Relaxed point defects in Cd3ZnBe2S6 (I-42d)

Each is one defect in a periodic cell, named by the atoms that it adds and removes. Nearby atoms may have rearranged, and its site needn't be the most stable one. Unless it was free, the lattice is the bulk crystal's, which may come from another functional.

Na in place of one Cd atom (Be16Cd23NaS48Zn8, charge +1), loosely relaxed in r2SCAN+rVV10:
96
Lattice="-11.0139 0 0 -5.507 -11.0139 0 2.7535 2.7535 15.7199" pbc="T T T"
Zn -13.757 -8.241 0.026
Zn -8.264 -8.248 0.022
Cd -11.074 -5.465 0.018
Cd -5.482 -5.514 0.001
Zn -8.265 -2.753 0.002
Cd -5.512 -0.014 0.004
S -15.241 -9.362 1.394
S -9.744 -9.355 1.411
S -6.792 -7.154 1.412
S -12.303 -7.148 1.436
S -9.734 -3.847 1.41
S -4.211 -3.84 1.399
S -6.799 -1.646 1.413
S -1.285 -1.648 1.401
Cd -8.262 -5.5 2.634
Cd -8.264 0.012 2.632
Cd -2.743 0.013 2.627
Be -11.012 -8.253 2.698
Be -5.512 -8.271 2.677
Cd -2.753 -5.473 2.655
Be -11.018 -2.749 2.676
Be -5.497 -2.746 2.672
S -12.078 -9.636 3.928
S -6.557 -9.649 3.934
S -9.95 -6.877 3.927
S -4.468 -6.869 3.893
S -12.053 -4.121 3.935
S -6.561 -4.117 3.903
S -9.962 -1.365 3.909
S -4.435 -1.372 3.911
Cd -13.778 -8.206 5.146
Be -5.515 -5.494 5.135
Cd -8.283 -2.763 5.14
Be -5.495 -0.006 5.131
Cd -8.26 -8.268 5.195
Be -11.001 -5.507 5.162
Cd -2.716 -2.71 5.192
Be 0.01 -0.021 5.155
S -15.264 -9.871 6.438
S -12.277 -6.622 6.44
S -6.794 -6.596 6.407
S -9.71 -4.387 6.447
S -4.189 -4.408 6.377
S -6.784 -1.148 6.415
S -4.23 1.08 6.419
S -1.232 -1.105 6.505
Zn -7.989 0.361 7.546
Zn -8.245 -5.515 7.834
Zn -2.781 -5.54 7.808
Cd -5.412 -2.76 7.816
Cd -10.965 -8.264 7.863
Cd -5.58 -8.243 7.892
Cd -11.113 -2.878 7.866
Zn -2.754 0.023 7.86
S -3.812 -7.041 9.217
S -6.99 -4.13 9.228
S -1.738 1.525 9.224
S -9.387 -6.901 9.286
S -1.759 -4.082 9.292
S -3.839 -1.481 9.262
S -7.132 1.413 9.317
S -9.64 -2.165 9.99
Be -8.291 -8.254 10.498
Cd -11.122 -5.555 10.471
Cd -5.383 -5.595 10.521
Cd -5.417 -0.011 10.523
Na -0.062 0.041 10.5
Be -13.777 -8.263 10.581
Be -7.823 -2.86 10.558
Be -2.803 -2.768 10.61
S -9.791 -3.569 11.55
S -6.849 -7.244 11.729
S -12.399 -7.207 11.812
S -4.153 -3.849 11.829
S -6.79 -1.681 11.848
S -1.505 -1.691 11.813
S -4.133 1.735 11.788
S 1.412 1.729 11.78
Be -11.017 -8.264 13.022
Be -5.457 -8.281 13.004
Be -11.174 -2.622 13.045
Cd -8.286 0.035 13.03
Cd -2.754 -5.516 13.112
Be -5.457 -2.761 13.075
Cd -2.777 0.031 13.077
Cd -8.045 -5.705 13.232
S -4.433 -6.959 14.319
S -9.915 -6.936 14.283
S -6.645 -4 14.33
S -1.069 -4.048 14.293
S -4.392 -1.474 14.343
S -9.932 -1.442 14.269
S -6.595 1.464 14.298
S -1.101 1.489 14.291
Zn -0.005 0.025 15.702
Cd -8.264 2.747 15.691

Na in place of one Cd atom (Be36Cd53NaS108Zn18, charge -1), relaxed in r2SCAN+rVV10:
216
Lattice="16.5209 0 0 0 16.5209 0 8.2604 8.2604 15.7199" pbc="T T T"
Cd 5.502 0.002 0.003
Zn 8.266 2.743 0.012
Zn 2.753 2.754 0.01
Zn 13.767 2.756 0.006
Cd 16.518 5.51 0.01
Cd 16.524 11.011 0.01
Zn 2.754 13.764 0.006
Zn 8.255 13.778 0.013
Zn 13.767 13.767 0.01
Cd 11.019 16.518 0.003
Cd 16.521 16.52 0.005
S 1.287 1.651 1.424
S 6.79 1.651 1.423
S 12.306 1.651 1.421
S 4.225 3.861 1.409
S 9.735 3.856 1.415
S 15.233 3.852 1.424
S 1.292 7.163 1.418
S 6.793 7.161 1.405
S 12.299 7.157 1.411
S 4.221 9.364 1.411
S 9.727 9.36 1.404
S 15.228 9.358 1.417
S 1.287 12.67 1.424
S 6.784 12.665 1.415
S 12.295 12.66 1.409
S 4.214 14.871 1.42
S 9.73 14.87 1.423
S 15.233 14.87 1.424
Cd 8.257 5.508 2.641
Cd 8.262 11.013 2.642
Be 5.502 2.757 2.691
Be 11.018 2.757 2.692
Be 16.521 2.752 2.701
Cd 2.753 5.502 2.655
Cd 13.762 5.506 2.657
Be 5.509 8.26 2.682
Be 11.011 8.261 2.682
Be 16.52 8.261 2.689
Cd 2.758 11.015 2.657
Cd 13.766 11.018 2.654
Be 5.501 13.764 2.692
Be 11.018 13.764 2.691
Be 16.52 13.769 2.701
Cd 2.75 16.517 2.67
Cd 8.259 16.52 2.655
Cd 13.769 16.524 2.67
S 6.561 4.133 3.928
S 12.071 4.126 3.939
S 17.576 4.13 3.939
S 4.456 6.884 3.926
S 9.959 6.884 3.924
S 15.47 6.882 3.927
S 6.561 9.637 3.925
S 12.064 9.636 3.927
S 17.571 9.639 3.928
S 4.448 12.395 3.939
S 9.959 12.388 3.928
S 15.465 12.391 3.937
S 6.561 15.141 3.927
S 12.066 15.139 3.935
S 17.571 15.143 3.946
S 4.453 17.903 3.934
S 9.958 17.9 3.926
S 15.47 17.899 3.945
Cd 8.262 2.757 5.208
Cd 13.772 2.752 5.237
Be 5.506 5.508 5.169
Be 11.013 5.509 5.167
Be 16.516 5.506 5.178
Cd 2.752 8.26 5.203
Cd 8.26 8.26 5.204
Cd 13.768 8.261 5.203
Be 5.507 11.013 5.168
Be 11.014 11.014 5.17
Be 16.524 11.016 5.178
Cd 8.258 13.763 5.208
Cd 13.777 13.777 5.231
Cd 19.269 13.768 5.237
Be 5.513 16.522 5.168
Be 11.007 16.52 5.167
Be 16.521 16.521 5.198
Cd 19.265 19.264 5.232
S 4.222 4.409 6.443
S 9.729 4.408 6.444
S 6.794 6.61 6.444
S 12.302 6.609 6.439
S 17.808 6.613 6.444
S 4.218 9.912 6.439
S 9.726 9.911 6.445
S 15.233 9.907 6.444
S 6.791 12.113 6.444
S 12.299 12.112 6.443
S 4.234 15.428 6.439
S 9.721 15.416 6.444
S 6.799 17.625 6.444
S 12.286 17.614 6.438
S 15.243 4.406 6.457
S 17.797 12.116 6.458
S 15.231 15.423 6.471
S 17.811 17.618 6.472
Zn 8.262 5.506 7.855
Zn 13.77 5.507 7.859
Zn 19.274 5.509 7.859
Cd 5.503 8.265 7.857
Cd 11.017 8.255 7.857
Cd 16.52 8.26 7.87
Zn 8.258 11.015 7.855
Zn 13.768 11.012 7.859
Zn 19.271 11.013 7.859
Cd 5.497 13.77 7.861
Cd 11.018 13.77 7.866
Cd 16.543 13.798 7.916
Zn 8.261 16.521 7.863
Zn 13.763 16.546 7.89
Zn 19.278 16.494 7.892
Cd 16.498 19.245 7.915
Cd 5.502 19.271 7.866
Cd 11.023 19.272 7.861
S 9.351 6.98 9.27
S 14.868 6.976 9.278
S 20.377 6.979 9.272
S 7.168 9.54 9.269
S 12.664 9.541 9.271
S 18.173 9.545 9.277
S 20.414 12.435 9.277
S 9.352 12.479 9.269
S 14.856 12.468 9.267
S 12.663 15.042 9.282
S 18.242 15.008 9.268
S 7.155 15.058 9.276
S 9.366 17.983 9.276
S 14.796 18.035 9.265
S 20.377 18 9.283
S 7.168 20.562 9.269
S 12.626 20.607 9.277
S 18.185 20.573 9.266
Cd 5.521 5.521 10.507
Cd 11 11 10.506
Cd 16.519 11.026 10.511
Cd 22.05 10.99 10.531
Be 8.258 13.769 10.549
Be 19.3 13.751 10.52
Cd 11.031 16.521 10.52
Na 16.519 16.524 10.494
Cd 22.011 16.52 10.519
Be 8.262 19.272 10.549
Be 13.739 19.291 10.519
Cd 16.523 22.016 10.51
Cd 10.991 22.053 10.531
Be 8.26 8.26 10.553
Be 13.768 8.261 10.554
Be 19.273 8.259 10.554
Be 13.764 13.742 10.583
Be 19.276 19.299 10.583
S 6.888 7.213 11.799
S 12.39 7.217 11.805
S 17.895 7.204 11.792
S 9.632 9.308 11.797
S 15.146 9.316 11.792
S 20.652 9.304 11.804
S 6.89 12.713 11.799
S 12.358 12.686 11.797
S 17.906 12.705 11.788
S 15.12 14.75 11.789
S 9.636 14.82 11.789
S 20.656 14.811 11.799
S 6.885 18.221 11.79
S 12.386 18.23 11.8
S 17.921 18.292 11.791
S 9.63 20.328 11.798
S 15.135 20.336 11.785
S 20.683 20.355 11.796
Be 11.012 8.264 13.042
Be 16.52 8.26 13.034
Be 22.028 8.257 13.043
Be 11.009 13.767 13.038
Be 16.487 13.756 13.014
Be 22.029 13.769 13.036
Cd 13.815 16.496 12.996
Cd 19.225 16.543 12.996
Be 11.012 19.272 13.036
Be 16.554 19.286 13.014
Be 22.031 19.275 13.038
Cd 8.266 11.017 13.074
Cd 13.77 11.02 13.069
Cd 19.271 11.016 13.063
Cd 8.26 16.52 13.06
Cd 8.254 22.024 13.073
Cd 13.771 22.024 13.063
Cd 19.271 22.021 13.069
S 17.627 9.541 14.313
S 23.13 9.55 14.313
S 12.111 9.553 14.314
S 9.911 12.481 14.321
S 15.426 12.455 14.327
S 20.93 12.477 14.311
S 12.119 15.067 14.29
S 17.613 15.054 14.286
S 23.132 15.057 14.312
S 9.909 17.984 14.312
S 15.428 17.987 14.285
S 20.922 17.973 14.289
S 12.111 20.564 14.311
S 17.614 20.586 14.327
S 23.13 20.56 14.321
S 9.911 23.491 14.313
S 15.414 23.5 14.313
S 20.93 23.488 14.314
Cd 13.766 13.776 15.692
Cd 19.263 13.78 15.698
Zn 11.024 16.514 15.713
Zn 16.521 16.521 15.698
Zn 22.018 16.527 15.712
Cd 13.778 19.261 15.698
Cd 19.276 19.266 15.691
